Relaxed crystal structures

V3Co2P (Fd-3m), relaxed in r2SCAN:
{"group": "Fd-3m", "origin": 2, "cell": {"a": 10.459}, "sites": [["V", "48f", 0.316, 0.125, 0.125], ["Co", "32e", 0.2906, 0.2906, 0.2906], ["P", "16d", 0.5, 0.5, 0.5]]}
